Relaxed structures: amorphous Ti54Al46 oxide

A learned potential made each cell by melting and quenching, and DFT then relaxed it at 0 K.

A cell of the glass, with its volume free (Al16O62Ti19), relaxed in r2SCAN+rVV10:
97
Lattice="10.0111 0 0 0 10.0111 0 0 0 10.0111" pbc="T T T"
O 9.594 4.338 0.141
O 6.199 0.678 0.158
Ti 5.191 5.73 0.159
O 1.292 7.207 0.301
O 3.956 9.16 0.271
Al 2.429 2.649 0.514
Al 9.536 7.227 0.524
Ti 0.332 0.158 0.621
O 7.791 2.644 0.567
Al 7.841 4.566 0.565
Ti 2.27 5.716 1.025
O 3.714 1.587 1.071
Ti 5.65 8.597 1.173
O 6.253 4.727 1.333
O 8.438 6.167 1.396
O 9.518 8.734 1.385
Ti 9.687 2.95 1.513
Al 7.308 1.162 1.586
O 3.92 5.156 1.668
O 9.163 1.135 1.94
O 1.563 9.969 2.008
O 1.495 2.821 2.119
O 5.359 7.101 2.171
O 7.02 9.369 2.179
Al 3.213 0.467 2.334
O 0.956 5.565 2.354
O 8.823 3.947 2.655
O 4.554 9.402 2.771
Al 5.465 5.234 2.854
O 2.682 7.242 3.092
O 6.695 1.566 3.242
Ti 8.739 5.852 3.273
Ti 9.87 9.246 3.364
O 9.119 7.621 3.579
O 5.138 3.626 3.678
Al 1.785 2.591 3.843
Ti 4.21 7.82 3.779
O 3.029 1.331 3.88
O 7.027 5.666 3.881
Ti 1.699 5.841 4.045
Al 6.701 9.693 3.966
O 2.482 4.155 4.299
O 4.588 5.953 4.401
O 8.44 0.029 4.52
O 1.089 9.163 4.581
O 0.349 2.095 4.686
Ti 6.119 2.475 4.742
O 0.008 5.588 4.793
O 6.15 8.093 4.77
Al 4.121 4.254 5.074
O 5.635 0.531 5.224
O 3.705 8.865 5.298
Al 3.781 0.746 5.392
Al 6.15 6.264 5.449
O 7.78 2.844 5.571
Ti 9.037 1.406 5.654
O 2.026 6.759 5.68
O 4.296 2.466 5.837
O 5.864 4.367 6.02
Al 1.927 8.596 6.12
Al 0.364 6.274 6.517
O 2.479 0.426 6.575
O 3.441 4.632 6.668
O 7.431 6.095 6.683
Ti 5.457 8.829 6.669
O 0.119 8.053 6.777
O 4.983 6.992 6.878
O 0.043 0.585 7.035
O 7.71 0.679 7.12
Ti 7.533 4.218 7.149
O 9.359 4.93 7.201
O 1.383 2.935 7.39
O 7.134 8.42 7.428
Ti 4.447 3.281 7.639
Ti 3.296 6.187 7.705
O 2.712 7.999 7.719
Ti 8.869 9.126 7.753
Ti 1.549 1.224 7.906
O 1.429 5.69 7.922
O 4.873 9.95 7.888
O 6.18 2.761 8.016
O 8.731 2.902 8.104
Al 7.276 6.859 8.35
Ti 0.47 4.092 8.473
Ti 7.577 1.616 8.705
O 3.482 2.048 8.719
O 4.578 4.789 8.729
O 7.162 5.148 8.987
O 8.824 7.502 8.962
O 1.506 9.696 9.218
O 8.795 0.21 9.333
Al 4.505 0.726 9.544
Al 2.57 8.256 9.48
O 3.515 6.676 9.684
O 6.112 7.367 9.737
O 0.879 1.997 9.84
O 2.127 4.276 9.909

A cell of the glass, with its volume free (Al16O62Ti19), relaxed in r2SCAN+rVV10:
97
Lattice="10.07 0 0 0 10.07 0 0 0 10.07" pbc="T T T"
Ti 6.221 5.566 0.244
O 1.775 4.31 0.431
O 4.315 5.616 0.409
O 7.555 1.73 0.475
O 7.877 4.216 0.605
O 5.142 0.398 0.656
Al 3.701 3.924 0.75
Ti 3.43 7.381 0.864
O 5.478 3.502 1.147
O 9.582 0.257 1.319
O 1.313 2.06 1.437
O 0.043 5.868 1.417
O 5.208 8.029 1.436
O 2.949 9.066 1.748
O 6.97 6.149 1.906
Ti 6.773 2.592 2.038
Ti 1.461 0.213 2.087
Ti 8.562 5.139 2.065
Al 1.282 3.777 2.164
O 0.523 8.457 2.324
O 2.667 6.596 2.416
O 7.568 8.612 2.439
Ti 4.496 9.969 2.372
O 3.139 3.672 2.46
O 9.618 3.617 2.725
O 3.138 1.03 2.929
Al 6.165 7.538 2.9
Ti 0.834 6.871 3.042
Ti 8.763 9.723 2.975
O 7.772 1.221 3.216
O 5.466 1.832 3.361
O 7.286 3.931 3.351
O 0.595 0.497 3.644
O 1.424 4.918 3.638
O 4.947 6.273 3.592
Al 3.816 2.522 3.73
O 9.201 6.189 3.701
O 5.265 9.005 3.746
Ti 3.313 5.343 3.818
O 4.511 4.082 4.391
Ti 9.161 3.982 4.591
Al 6.894 1.779 4.736
O 6.842 7.246 4.653
O 9.047 8.868 4.719
Ti 6.129 5.136 4.776
O 1.28 7.714 4.76
Al 0.668 9.46 5.049
Al 8.551 7.143 5.12
O 2.757 2.521 5.238
O 8.643 2.363 5.39
Al 5.953 8.657 5.418
O 2.498 9.723 5.397
O 7.992 5.083 5.467
O 6.405 0.359 5.697
O 2.843 5.881 5.678
O 6.198 3.108 5.773
Al 2.714 7.762 5.852
O 0.287 4.151 6.043
O 4.453 8.216 6.261
O 0.452 0.648 6.398
Ti 2.343 1.178 6.38
O 5.594 5.553 6.412
Ti 2.181 4.404 6.747
O 9.18 6.891 6.75
O 7.259 8.485 6.997
Ti 9.67 2.232 7.098
Ti 5.484 3.911 7.236
Al 6.913 0.133 7.369
Al 9.553 5.292 7.412
O 3.707 3.937 7.543
O 2.251 8.305 7.503
O 1.484 2.579 7.62
O 3.455 0.715 7.804
Al 3.959 8.997 7.778
O 8.178 1.204 7.895
O 8.712 3.77 7.868
O 1.241 5.291 8.044
O 5.921 2.276 8.382
Ti 8.271 7.699 8.415
O 5.517 9.819 8.353
O 6.455 4.567 8.745
O 9.728 8.921 8.74
Al 1.377 8.651 8.965
Ti 7.548 2.992 9.14
O 9.23 6.162 9.058
Al 4.669 1.266 9.154
O 9.849 2.035 9.25
O 6.574 7.091 9.364
O 4.062 8.245 9.375
O 7.539 9.231 9.635
Ti 1.625 1.987 9.674
O 1.69 0.158 9.788
Ti 8.922 0.384 9.757
O 3.491 2.451 9.82
Al 0.819 5.733 9.83
Al 5.789 8.79 9.928
O 1.745 7.256 9.982

A cell of the glass, with its volume free (Al16O62Ti19), relaxed in r2SCAN+rVV10:
97
Lattice="10.1848 0 0 0 10.1848 0 0 0 10.1848" pbc="T T T"
O 6.365 1.071 0.068
O 9.579 1.592 0.068
O 3.585 8.428 0.148
Ti 5.32 9.666 0.231
Ti 0.821 5.261 0.338
O 4.677 3.186 0.519
Ti 7.506 5.309 0.531
Al 9.557 7.974 0.529
O 3.021 5.286 0.715
Ti 2.221 9.785 0.683
O 7.926 7.095 0.899
O 3.857 0.546 1.011
O 5.955 5.364 1.532
O 0.237 6.692 1.463
Al 9.297 0.858 1.669
O 8.946 9.247 1.673
O 0.986 0.369 1.839
O 6.187 9.249 1.795
Ti 4.26 2.142 2.005
O 0.749 4.472 2.135
O 8.231 4.592 2.187
Ti 4.144 5.207 2.178
O 2.648 2.652 2.292
Al 7.596 8.165 2.303
O 4.149 6.913 2.606
O 2.044 8.49 2.616
O 7.685 1.228 2.684
O 9.918 2.046 2.954
Al 1.151 3.071 3.093
O 4.996 3.677 3.077
Ti 9.823 5.693 3.17
Ti 6.693 4.496 3.27
O 4.867 0.978 3.383
O 8.541 6.967 3.445
Al 1.226 9.798 3.421
Ti 6.494 0.135 3.712
Ti 2.647 7.131 3.689
O 2.967 5.119 3.804
O 6.894 8.56 3.974
O 2.357 0.602 4.333
Ti 8.552 2.197 4.25
O 6.497 5.808 4.366
O 0.811 6.604 4.442
O 9.586 4.261 4.476
O 6.96 3.124 4.642
O 1.633 2.949 4.824
O 0.133 9.837 4.803
O 7.853 0.605 5.027
Al 3.984 0.821 4.967
Al 7.409 7.214 5.009
O 3.289 7.975 5.06
Ti 3.118 4.11 5.361
O 4.219 2.462 5.602
O 5.388 10.145 5.551
O 9.723 2.052 5.696
Ti 1.17 1.036 5.84
O 8.846 7.899 5.965
Al 5.864 3.25 6.122
Al 0.139 6.875 6.093
Al 8.899 9.744 6.06
Ti 0.275 3.838 6.241
O 4.707 4.767 6.166
O 1.883 4.821 6.467
O 6.435 7.239 6.599
O 2.833 0.037 6.678
Al 2.926 8.417 6.68
O 9.546 5.463 6.855
O 6.926 4.444 7.012
O 1.232 7.93 7.043
Al 5.993 0.301 7.162
O 10.154 0.072 7.311
O 1.628 2.163 7.274
O 7.517 9.643 7.325
O 6.338 2.025 7.365
Ti 5.634 5.765 7.442
O 3.889 7.449 7.75
O 9.563 3.248 7.893
Al 3.199 1.19 8.078
Al 8.378 4.64 8.168
Ti 7.406 7.95 8.184
Al 0.385 8.873 8.312
O 4.727 0.232 8.426
O 4.008 2.738 8.434
O 7.217 6.07 8.73
O 4.458 5.317 8.908
O 9.122 8.034 8.906
Ti 0.51 2.188 9.013
Ti 5.89 2.44 9.234
O 1.615 6.373 9.215
O 1.98 0.782 9.345
O 6.183 8.412 9.346
Ti 3.337 6.838 9.392
O 7.17 3.728 9.565
Al 3.424 3.932 9.62
O 1.609 3.557 9.701
O 9.341 5.068 9.789
O 0.878 8.802 10.002
